Relaxed surfaces of Pd4Sb (C2/m)

Miller indices refer to the conventional cell with roughly a = 9.7 Å, b = 5.7 Å, c = 12.2 Å, beta = 105.1°. A slab's termination, or an adsorbate's site, needn't be the most stable one. Unless it was free, the lattice is the bulk crystal's, which may come from another functional.

A (001) slab (16 Pd and 4 Sb atoms), relaxed in r2SCAN:
20
Lattice="5.6 0 0 2.7382 4.8849 0 0 0 24.0541" pbc="T T F"
Pd 2.822 1.653 7.443
Pd 5.612 1.654 7.427
Pd 4.187 4.087 7.427
Sb 6.986 4.093 7.405
Pd 0.026 0.016 9.717
Pd 2.85 0.011 9.725
Pd 1.403 2.481 9.725
Sb 4.205 2.463 9.754
Pd 2.799 1.64 12.027
Pd 5.599 1.64 12.027
Pd 4.168 4.082 12.027
Pd 6.968 4.082 12.027
Sb 1.392 0.816 14.3
Pd 4.194 0.798 14.329
Pd 2.747 3.268 14.329
Pd 5.571 3.264 14.337
Pd 2.775 1.626 16.611
Pd 5.585 1.625 16.627
Pd 4.148 4.077 16.627
Sb 6.949 4.071 16.649

A (110) slab (48 Pd and 12 Sb atoms), relaxed in r2SCAN with the first 20 atoms held:
60
Lattice="5.6 0 0 -2.7409 11.8692 0 0 0 27.5083" pbc="T T F"
Sb 4.194 0.102 11.98
Pd 2.692 7.109 12.049
Pd -1.24 11.62 12.03
Pd -0.072 7.028 12.06
Pd 1.306 4.613 12.544
Pd 4.106 4.613 12.544
Pd -0.08 2.116 13.039
Pd 2.684 2.198 13.028
Sb -1.582 9.124 13.108
Pd 1.111 9.475 13.058
Sb 1.241 6.563 14.428
Pd 2.959 11.296 14.4
Pd -1.502 6.698 14.479
Pd 0.192 11.696 14.508
Pd -0.125 4.282 14.964
Pd 2.675 4.282 14.964
Pd 1.252 1.867 15.449
Pd 2.417 8.738 15.42
Sb 4.109 2.002 15.5
Pd -0.35 9.138 15.528
Pd 4.374 0.441 7.311
Sb 1.485 0.86 7.253
Pd -0.094 7.689 7.341
Pd 2.74 7.683 7.302
Pd 4.17 5.251 7.678
Pd 1.375 5.285 7.771
Sb 1.297 9.766 8.135
Pd -1.583 10.208 8.068
Pd 0.007 2.911 8.181
Pd 2.842 2.857 8.187
Sb -1.511 7.182 9.503
Pd 2.984 0.035 9.573
Pd 0.246 0.516 9.67
Pd 1.359 7.366 9.706
Pd -0.069 4.951 10.151
Pd 2.75 4.953 10.159
Pd -0.434 9.37 10.532
Pd 4.128 2.518 10.614
Sb 1.398 2.691 10.593
Pd 2.414 9.845 10.585
Sb -1.393 11.3 16.815
Pd -0.14 6.458 16.923
Pd 1.515 10.958 16.883
Pd 2.67 6.382 17.036
Pd 1.251 3.926 17.345
Pd 4.072 3.963 17.401
Pd 2.699 1.471 17.817
Pd -1.766 8.889 17.835
Pd -0.126 1.457 17.883
Sb 1.122 8.542 17.951
Pd -0.092 10.768 19.209
Pd 1.109 5.793 19.383
Sb 3.937 5.851 19.421
Pd 2.722 10.86 19.472
Pd -0.191 3.465 19.793
Pd 2.597 3.526 19.762
Pd -0.326 8.078 20.062
Pd 2.5 8.08 20.1
Sb 1.225 1.179 20.217
Pd 3.949 1.151 20.215

A (20-1) slab (48 Pd and 12 Sb atoms), relaxed in r2SCAN with the first 24 atoms held:
60
Lattice="5.6614 0 0 -2.8307 11.876 0 0 0 28.1541" pbc="T T F"
Pd -1.386 11.417 11.445
Pd 1.386 11.417 11.445
Pd 2.831 4.12 11.933
Sb 0 4.341 11.925
Pd -1.415 6.611 12.367
Pd 1.415 6.611 12.367
Sb 2.831 8.882 12.809
Pd 0 9.103 12.801
Pd 1.445 1.806 13.289
Pd 4.217 1.806 13.289
Pd 2.831 11.339 13.839
Sb 0 11.436 14.025
Pd 1.415 4.529 14.272
Pd 4.246 4.529 14.272
Pd 0 6.948 14.759
Pd 2.831 6.948 14.759
Pd -1.415 9.367 15.246
Pd 1.415 9.367 15.246
Sb 0 2.461 15.493
Pd 2.831 2.557 15.68
Pd 1.386 0.214 16.229
Pd 4.275 0.214 16.229
Pd 0 4.794 16.718
Sb 2.831 5.014 16.709
Pd 0 3.468 7.295
Sb 2.831 3.481 7.284
Pd 1.441 5.903 7.615
Pd 4.221 5.903 7.615
Sb 0 8.152 8.033
Pd 2.831 8.346 8.091
Pd 1.412 1.26 8.477
Pd 4.249 1.26 8.477
Pd 0 10.715 8.996
Sb 2.831 10.869 9.148
Pd 1.421 3.907 9.558
Pd 4.24 3.907 9.558
Pd 0 6.319 9.98
Pd 2.831 6.3 10.018
Pd -1.421 8.743 10.437
Pd 1.421 8.743 10.437
Sb 2.831 1.757 10.699
Pd 0 1.892 10.909
Pd -1.406 7.273 17.124
Pd 1.406 7.273 17.124
Pd 2.831 9.748 17.542
Sb 0 9.512 17.718
Pd 1.395 2.534 18.081
Pd 4.266 2.534 18.081
Pd 2.831 0.129 18.562
Sb 0 0.195 18.78
Pd 1.435 5.273 19.087
Pd 4.226 5.273 19.087
Pd 2.831 7.679 19.487
Pd 0 7.642 19.566
Pd -1.418 10.042 19.991
Pd 1.418 10.042 19.991
Sb 2.831 3.269 20.284
Pd 0 3.316 20.36
Pd 1.436 1.009 20.785
Pd 4.226 1.009 20.785

A (11-1) slab (48 Pd and 12 Sb atoms), relaxed in r2SCAN with the first 20 atoms held:
60
Lattice="5.6 0 0 -0.0027 12.2087 0 0 0 27.4989" pbc="T T F"
Pd -0.001 6.104 11.845
Pd 2.799 6.104 11.845
Pd 3.973 11.428 12.743
Pd 2.79 8.786 12.796
Pd 5.553 8.856 12.754
Sb 1.28 11.126 12.928
Pd 3.057 1.833 13.193
Pd 1.376 4.079 13.248
Sb 4.232 4.223 13.242
Pd 0.223 1.423 13.252
Pd 1.368 6.76 14.198
Pd 4.168 6.76 14.198
Pd 1.36 9.442 15.148
Pd 2.512 12.098 15.144
Sb 4.103 9.297 15.154
Pd 5.279 11.688 15.203
Sb 1.455 2.395 15.469
Pd 2.782 4.665 15.643
Pd 5.545 4.735 15.6
Pd 4.363 2.093 15.654
Pd 2.828 4.814 7.317
Pd 5.593 4.702 7.357
Pd 5.57 7.4 8.095
Pd 2.755 7.482 8.14
Sb 4.152 9.76 8.185
Pd 1.245 9.974 8.167
Pd 0.368 0.471 8.466
Pd 4.148 2.651 8.483
Sb 1.48 2.834 8.451
Pd 3.13 12.2 8.555
Pd 1.399 5.449 9.549
Pd 4.203 5.428 9.571
Sb 1.341 7.997 10.371
Pd 5.365 10.781 10.424
Pd 4.228 8.143 10.452
Pd 2.547 10.366 10.536
Sb 4.318 1.034 10.707
Pd 0.034 3.3 10.894
Pd 2.785 3.379 10.86
Pd 1.628 0.761 10.95
Pd 2.743 7.444 16.58
Pd 5.568 7.422 16.583
Pd 1.102 0.515 17.465
Pd 5.52 10.078 17.491
Pd 2.69 10.177 17.472
Sb 3.996 0.272 17.675
Pd 2.966 2.764 17.949
Pd 0.199 3.156 17.872
Pd 4.115 5.393 17.893
Sb 1.389 5.569 18
Pd 4.152 8.09 18.941
Pd 1.361 8.206 19.035
Pd 5.247 1.25 19.838
Sb 1.202 10.808 19.768
Pd 4.107 10.779 19.795
Pd 2.452 0.885 19.936
Pd 1.487 3.508 20.248
Sb 4.196 3.719 20.185
Pd 5.582 6.01 20.173
Pd 2.765 6.062 20.209
